Zr3Nb3SiAs2 (P-62m)

This crystal was built from Zr3Ti3SiAs2 (P-62m; itself a constructed crystal) by replacing Ti by Nb.

The geometry is from r2SCAN (our DFT code, 500 eV cutoff) under symmetry constraints. Single-point runs followed with the hybrid HSE06 (our DFT code). Values from PBEsol (our DFT code) and the machine-learned potential SevenNet-0 follow a separate relaxation.

Computing times, on virtual CPUs of a shared AMD EPYC server
Method | k-points | One run
r2SCAN (our DFT code) | 5×5×8 | 43 s on 1 CPU
r2SCAN (VASP) | 5×5×8 | not given
PBEsol (our DFT code) | 5×5×8 | 29 s on 1 CPU
MS-PBEl (VASP) | 5×5×8 | not given
HSE06 (our DFT code) | 5×5×8 | 60 s on 6 CPUs
SevenNet-0 | n/a | under 1 s on 1 CPU
PBEsol+DMFT (w2dynamics) | 10×6×6 | not given
One run is the wall time to compute the 9-atom cell from scratch, at fixed geometry with those k-points, plus any analysis of its bands, orbitals and charges, which differs between methods. DMFT's k-points and times are for primitive cells, which can have fewer atoms, and one run covers its bands and all the iterations of its loop.

HSE06 tends to make a metal's bands too wide and its moments too large, so a GGA is often nearer to measurement. The density of states is a broadened average over interpolated bands, and can be 20% or more from the value at the Fermi level itself.

The crystal is hexagonal (P-62m). Its primitive cell in POSCAR format:
Zr3Nb3SiAs2
1.0
7.1669 0 0
-3.5835 6.2067 0
0 0 3.6737
Si Nb As Zr
1 3 2 3
Direct
0 0 0
0.7496 0 0.5
0.2504 0.2504 0.5
0 0.7496 0.5
0.3333 0.6667 0.5
0.6667 0.3333 0.5
0.4027 0 0
0.5973 0.5973 0
0 0.4027 0

At 0 K, PBEsol finds it unstable, with imaginary vibration at the zone centre (down to 60i cm⁻¹).

Formation energy (eV/atom): r2SCAN gives −0.852, PBEsol gives −0.822, SevenNet-0 gives −0.800
Volume per atom (Å³): r2SCAN gives 18.16, PBEsol gives 17.70, SevenNet-0 gives 18.61
Bulk modulus (GPa): SevenNet-0 gives 139
Density of states at E_F (states/eV per atom): r2SCAN gives 1.20, HSE06 gives 1.01, PBEsol gives 1.19
Highest phonon at Γ (cm⁻¹): PBEsol gives 433, SevenNet-0 gives 354

It has no band gap in r2SCAN, and the states at the Fermi level are mainly Nb d and Zr d. It has none in HSE06 either. Dynamical mean-field theory (PBEsol+DMFT in w2dynamics; U = 3 eV and J = 0.48 eV on Nb d; a static U of 2 eV on As p) describes the paramagnet at 600 K. Such results depend on U and J, and some true Mott insulators stay metals. The paramagnet is a Fermi liquid. It has a mass enhancement of 1.1 and no large unscreened d moment.